Relaxed structures from a DFT study of these cases:
- the reaction Cu* + Cl* + NH3(g) → Cu(NH2)* + HCl(g) at a top Cu atom (originally bonded to 3 Cl) on CuCl(110)
- the reaction Cu(NH2)* → Cu vacancy + Cu(NH2)(g) at a top Cu atom (originally bonded to 3 Cl) on CuCl(110)
- the reaction Cu* + Cl* → Cu vacancy + CuCl(g) at a top Cu atom (originally bonded to 3 Cl) on CuCl(110)
- the reaction Cu* + Cl* + NH3(g) → Cu vacancy + Cu(NH2)(g) + HCl(g) at a top Cu atom (originally bonded to 3 Cl) on CuCl(110)
- the vacancy left by removing a top Cu atom (originally bonded to 3 Cl) and 1 Cl on CuCl(110)
- the etch reaction CuCl(s) + NH3(g) → Cu(NH2)(g) + HCl(g) of bulk CuCl (F-43m)
- a top Cu atom (originally bonded to 3 Cl) carrying 1 NH2 (the surface has 1 Cl fewer) on CuCl(110)

They can include metastable forms and reference structures, such as a clean host or a free molecule. Learned potentials proposed many of the starting structures, and made any amorphous part.

A slab (39 Cl, 40 Cu, 2 H and 1 N atoms), relaxed in r2SCAN+rVV10 with the first 32 atoms held:
82
Lattice="13.0353 0 0 -4.3451 12.2898 0 0 0 27.5" pbc="T T F"
Cl 12.092 0.632 6
Cl 7.573 3.756 6.148
Cl -0.889 9.803 6.06
Cl 0.627 3.82 6.333
Cl 3.107 6.953 6.313
Cl 5.099 0.715 6.448
Cl 9.608 7.147 6.45
Cl 5.309 10.296 6.463
Cu 8.016 5.711 7.099
Cu 1.366 5.764 7.077
Cu 10.294 0.225 7.222
Cu 11.758 2.483 7.181
Cu 5.871 2.699 7.224
Cu 3.611 8.974 7.188
Cu -2.691 9.455 7.328
Cu -1.094 11.67 7.266
Cu 2.145 3.43 7.918
Cu 6.045 8.844 7.964
Cu 6.531 0.424 8.143
Cu -1.965 7.074 8.071
Cl 1.945 0.923 8.221
Cl 4.275 4.064 8.2
Cu 4.342 6.754 8.201
Cu 12.612 0.35 8.257
Cu 8.169 3.28 8.26
Cl 10.572 4.003 8.264
Cu -0.366 9.421 8.283
Cl 8.449 10.142 8.255
Cl 1.986 10.181 8.281
Cl 8.697 0.835 8.622
Cl 6.624 6.789 8.587
Cl 0.17 7.002 8.607
Cu 11.801 2.815 9.717
Cu 3.298 9.063 9.743
Cu 5.523 3.001 9.774
Cu -1.244 12.159 9.846
Cu -3.201 9.333 9.854
Cl 0.95 3.739 10.066
Cl 5.462 9.889 10.129
Cl 5.322 0.723 10.197
Cl 9.872 6.979 10.184
Cl 3.272 6.849 10.27
Cl 11.888 0.665 10.387
Cl 7.614 3.764 10.378
Cl -1.038 9.954 10.397
Cu 1.157 5.921 10.713
Cu 5.355 12.084 10.69
Cu 7.896 5.994 10.762
Cl 2.239 0.821 11.932
Cl 4.418 3.673 11.901
Cl 2.303 9.988 11.903
Cl 10.888 3.916 11.986
Cl 8.681 9.993 11.958
Cu 2.144 3.658 12.054
Cu 6.133 0.12 12.216
Cl 6.41 7 12.214
Cl -0.123 7.082 12.234
Cu 6.32 9.463 12.187
Cl 8.478 0.818 12.271
Cu 10.632 6.317 12.269
Cu 3.816 5.74 12.357
Cu 0.167 0.244 12.463
Cu 0.188 9.596 12.509
Cu 8.842 4.101 12.763
Cu 8.351 6.604 13.169
Cu 3.957 9.341 13.238
Cu 5.386 11.564 13.236
Cu -0.59 11.998 13.17
Cu -0.767 2.585 13.275
Cu 1.476 5.813 13.283
Cu 9.895 8.681 13.269
H 6.563 4.667 13.539
N 7.29 4.021 13.843
Cu 6.462 2.33 13.861
Cl 11.669 0.59 14.018
Cl 0.997 3.746 14.03
Cl 3.211 7.146 13.967
Cl -1.333 10.009 14.064
Cl 5.524 0.471 14.377
Cl 5.779 9.727 14.436
Cl 10.055 6.844 14.531
H 7.501 4.285 14.804

A slab (39 Cl, 40 Cu, 2 H and 1 N atoms), relaxed in r2SCAN+rVV10 with the first 32 atoms held:
82
Lattice="13.0353 0 0 -4.3451 12.2898 0 0 0 27.5" pbc="T T F"
Cl 12.092 0.632 6
Cl 7.573 3.756 6.148
Cl -0.889 9.803 6.06
Cl 0.627 3.82 6.333
Cl 3.107 6.953 6.313
Cl 5.099 0.715 6.448
Cl 9.608 7.147 6.45
Cl 5.309 10.296 6.463
Cu 8.016 5.711 7.099
Cu 1.366 5.764 7.077
Cu 10.294 0.225 7.222
Cu 11.758 2.483 7.181
Cu 5.871 2.699 7.224
Cu 3.611 8.974 7.188
Cu -2.691 9.455 7.328
Cu -1.094 11.67 7.266
Cu 2.145 3.43 7.918
Cu 6.045 8.844 7.964
Cu 6.531 0.424 8.143
Cu -1.965 7.074 8.071
Cl 1.945 0.923 8.221
Cl 4.275 4.064 8.2
Cu 4.342 6.754 8.201
Cu 12.612 0.35 8.257
Cu 8.169 3.28 8.26
Cl 10.572 4.003 8.264
Cu -0.366 9.421 8.283
Cl 8.449 10.142 8.255
Cl 1.986 10.181 8.281
Cl 8.697 0.835 8.622
Cl 6.624 6.789 8.587
Cl 0.17 7.002 8.607
Cu 11.772 2.8 9.717
Cu 5.576 2.9 9.712
Cu 3.3 8.981 9.696
Cu -1.187 12.178 9.837
Cu -3.168 9.381 9.853
Cl 0.912 3.785 10.024
Cl 5.434 9.92 10.123
Cl 5.351 0.683 10.226
Cl 9.875 7.004 10.193
Cl 3.287 6.811 10.31
Cl 11.831 0.664 10.375
Cl 7.613 3.768 10.381
Cl -1.01 9.96 10.415
Cu 1.126 5.976 10.72
Cu 5.266 12.107 10.737
Cu 7.914 5.98 10.79
Cl 4.147 3.679 11.702
Cl 2.18 0.854 11.888
Cl 2.363 9.954 11.904
Cl 8.681 10.064 11.93
Cl 10.913 3.993 11.995
Cu 1.644 3.457 12.112
Cl 6.434 7.046 12.209
Cu 6.34 9.561 12.166
Cl 8.407 0.838 12.324
Cu 10.676 6.397 12.277
Cl -0.07 7.099 12.301
Cu 1.782 12.139 12.416
Cu 0.102 0.428 12.458
Cu 4.072 5.712 12.552
Cu 0.263 9.857 12.586
Cu 8.906 4.213 12.859
Cu 5.817 3.713 13.055
Cu 1.6 5.823 13.241
Cu 8.376 6.719 13.157
Cu 9.902 8.78 13.246
Cu -0.627 2.775 13.281
Cu 4.029 9.347 13.266
Cu 5.389 11.643 13.267
Cu -0.633 12.119 13.32
Cl 11.638 0.781 14.019
Cl 5.315 1.153 14.04
N 7.412 4 14.007
Cl 3.308 7.163 14.018
Cl -1.352 10.112 14.065
Cl 1.125 3.833 14.241
Cl 5.862 9.814 14.431
Cl 10.065 6.956 14.527
H 7.602 3.174 14.575
H 7.307 4.758 14.678

A slab (39 Cl, 40 Cu, 2 H and 1 N atoms), relaxed in r2SCAN+rVV10 with the first 32 atoms held:
82
Lattice="13.0353 0 0 -4.3451 12.2898 0 0 0 27.5" pbc="T T F"
Cl 12.092 0.632 6
Cl 7.573 3.756 6.148
Cl -0.889 9.803 6.06
Cl 0.627 3.82 6.333
Cl 3.107 6.953 6.313
Cl 5.099 0.715 6.448
Cl 9.608 7.147 6.45
Cl 5.309 10.296 6.463
Cu 8.016 5.711 7.099
Cu 1.366 5.764 7.077
Cu 10.294 0.225 7.222
Cu 11.758 2.483 7.181
Cu 5.871 2.699 7.224
Cu 3.611 8.974 7.188
Cu -2.691 9.455 7.328
Cu -1.094 11.67 7.266
Cu 2.145 3.43 7.918
Cu 6.045 8.844 7.964
Cu 6.531 0.424 8.143
Cu -1.965 7.074 8.071
Cl 1.945 0.923 8.221
Cl 4.275 4.064 8.2
Cu 4.342 6.754 8.201
Cu 12.612 0.35 8.257
Cu 8.169 3.28 8.26
Cl 10.572 4.003 8.264
Cu -0.366 9.421 8.283
Cl 8.449 10.142 8.255
Cl 1.986 10.181 8.281
Cl 8.697 0.835 8.622
Cl 6.624 6.789 8.587
Cl 0.17 7.002 8.607
Cu 11.77 2.8 9.718
Cu 5.577 2.9 9.712
Cu 3.296 8.981 9.696
Cu -1.202 12.16 9.833
Cu -3.161 9.399 9.854
Cl 0.912 3.783 10.022
Cl 5.435 9.919 10.125
Cl 5.344 0.681 10.223
Cl 9.879 7.01 10.194
Cl 3.288 6.811 10.31
Cl 11.831 0.664 10.375
Cl 7.614 3.769 10.381
Cl -1 9.952 10.421
Cu 1.13 5.973 10.724
Cu 5.265 12.106 10.733
Cu 7.922 5.982 10.791
Cl 4.147 3.675 11.701
Cl 2.18 0.847 11.883
Cl 2.37 9.957 11.906
Cl 8.685 10.062 11.929
Cl 10.918 3.994 11.993
Cu 1.646 3.458 12.11
Cl 6.438 7.043 12.212
Cu 6.344 9.554 12.167
Cl 8.41 0.836 12.324
Cu 10.683 6.399 12.275
Cl -0.064 7.099 12.302
Cu 1.779 12.151 12.403
Cu 0.102 0.434 12.46
Cu 4.059 5.71 12.544
Cu 0.277 9.869 12.599
Cu 8.911 4.214 12.857
Cu 5.818 3.713 13.054
Cu 8.382 6.721 13.156
Cu 9.905 8.782 13.249
Cu -0.629 2.777 13.286
Cu 1.591 5.817 13.252
Cu 4.034 9.339 13.267
Cu 5.392 11.639 13.265
Cu -0.631 12.128 13.32
Cl 11.639 0.784 14.022
Cl 5.32 1.158 14.04
N 7.416 3.998 14.004
Cl 3.311 7.157 14.019
Cl -1.348 10.118 14.066
Cl 1.132 3.823 14.243
Cl 5.868 9.813 14.431
Cl 10.074 6.957 14.524
H 7.608 3.171 14.571
H 7.313 4.755 14.676

A molecule (1 Cu, 2 H and 1 N atoms), relaxed in r2SCAN+rVV10:
4
pbc="F F F"
Cu -0.068 -1.276 0.803
N 0.189 0.347 0.107
H 0.616 0.205 -0.81
H -0.737 0.725 -0.099
